Li3Cl2Br (P-6m2)

This crystal was derived from Na3Cl2Br (P-6m2; itself a randomly generated crystal) by replacing Na by Li.

We optimised the atoms and lattice with plane-wave PBE in GPAW, keeping the symmetry. We then ran the hybrid HSE06 (Quantum ESPRESSO) on the result. For comparison we relaxed it with the machine-learned potential MACE-MPA-0.

Computing times, on virtual CPUs of a shared server
Method | k-points | One run
PBE (GPAW) | 8×8×3 | 45 s on 1 CPU
MS2 (GPAW) | 8×8×3 | 48 s on 2 CPUs
HSE06 (Quantum ESPRESSO) | 5×5×2 | not given
MACE-MPA-0 | n/a | under 1 s on 1 CPU
One run is the wall time to compute the 6-atom cell from scratch, at fixed geometry with those k-points, plus any analysis of its bands, orbitals and charges, which differs between methods.

A machine-learned potential finds that this structure, once disturbed, distorts and gains at least 39 meV per atom. The formation energy's elemental references include the Br2 molecule.

data_Li3Cl2Br
_symmetry_space_group_name_H-M 'P-6m2'
_symmetry_Int_Tables_number 187
_cell_length_a 3.676
_cell_length_b 3.676
_cell_length_c 9.58
_cell_angle_alpha 90
_cell_angle_beta 90
_cell_angle_gamma 120
loop_
_atom_site_label
_atom_site_fract_x
_atom_site_fract_y
_atom_site_fract_z
Li1 0.6667 0.3333 0.1716
Li2 0.6667 0.3333 0.5
Cl1 0.3333 0.6667 0.3282
Br1 0 0 0

Property | PBE | HSE06 | MACE-MPA-0
Band gap (eV) | 4.63 | 5.73 | n/a
Formation energy (eV/atom) | −1.721 | n/a | −1.773
Volume per atom (Å³) | 18.69 | n/a | 18.95
Harmonic-mean electron mass (m_e) | 0.470 | n/a | n/a
Highest TO phonon at Γ (cm⁻¹) | 401 | n/a | 408

In PBE the gap is direct; the valence edge is mainly Br p; the conduction edge is mainly Li s and Cl s. Local-orbital revPBE+D3(BJ) in the program CP2K disagrees on the volume per atom, giving 17.34 Å³.

At 0 K, PBE finds it unstable against strain, though local-orbital revPBE+D3(BJ) in the program CP2K finds no imaginary vibration at the zone centre.